Relaxed structures from a DFT study of the gas-phase oxidative addition Ir(EtCp)(CO) + H2 → IrH2(EtCp)(CO)

They can include metastable forms and fragments. Learned potentials proposed many of the starting structures.

A free molecule (8 C, 9 H, 1 Ir and 1 O atoms, triplet), relaxed in ωB97X-D3(BJ):
19
pbc="F F F"
Ir -0.381 0.84 1.408
C -1.29 -0.169 -2.107
H -1.972 0.389 -1.447
H -1.448 -1.244 -1.923
H -1.573 0.033 -3.152
C 0.16 0.237 -1.85
H 0.831 -0.328 -2.522
H 0.303 1.301 -2.098
C 0.624 0.014 -0.437
C 0.287 -1.084 0.418
H -0.394 -1.897 0.171
C 1.003 -0.939 1.651
H 0.958 -1.617 2.501
C 1.788 0.25 1.567
H 2.448 0.635 2.343
C 1.546 0.847 0.286
H 2.018 1.749 -0.101
C -1.971 0.606 2.355
O -2.938 0.378 2.936

A free molecule (8 C, 9 H, 1 Ir and 1 O atoms, singlet), relaxed in ωB97X-D3(BJ):
19
pbc="F F F"
Ir 0.944 -0.185 1.475
C -0.287 -1.389 -1.875
H 0.328 -0.785 -2.56
H 0.391 -2.023 -1.284
H -0.92 -2.046 -2.491
C -1.148 -0.509 -0.972
H -1.822 0.111 -1.59
H -1.798 -1.134 -0.34
C -0.373 0.42 -0.076
C -0.899 1.029 1.141
H -1.867 0.815 1.591
C 0.077 1.935 1.617
H 0.016 2.519 2.535
C 1.182 1.945 0.691
H 2.086 2.545 0.796
C 0.891 1.067 -0.384
H 1.507 0.896 -1.265
C 0.874 -2.027 1.499
O 0.818 -3.183 1.493

A free molecule (8 C, 11 H, 1 Ir and 1 O atoms, singlet), relaxed in ωB97X-D3(BJ):
21
pbc="F F F"
Ir -1.114 0.237 -0.955
C 2.409 -1.016 -0.092
H 3.504 -0.995 -0.204
H 1.959 -1.16 -1.086
H 2.158 -1.893 0.525
C 1.908 0.279 0.542
H 2.37 0.413 1.536
H 2.224 1.143 -0.064
C 0.415 0.35 0.72
C -0.469 -0.725 1.02
H -0.187 -1.771 1.132
C -1.798 -0.191 1.183
H -2.69 -0.766 1.428
C -1.738 1.211 0.983
H -2.575 1.904 1.042
C -0.376 1.553 0.665
H 0.012 2.556 0.496
C -1.841 -1.039 -2.079
O -2.289 -1.827 -2.783
H -0.051 0.449 -2.109
H -1.829 1.286 -1.9
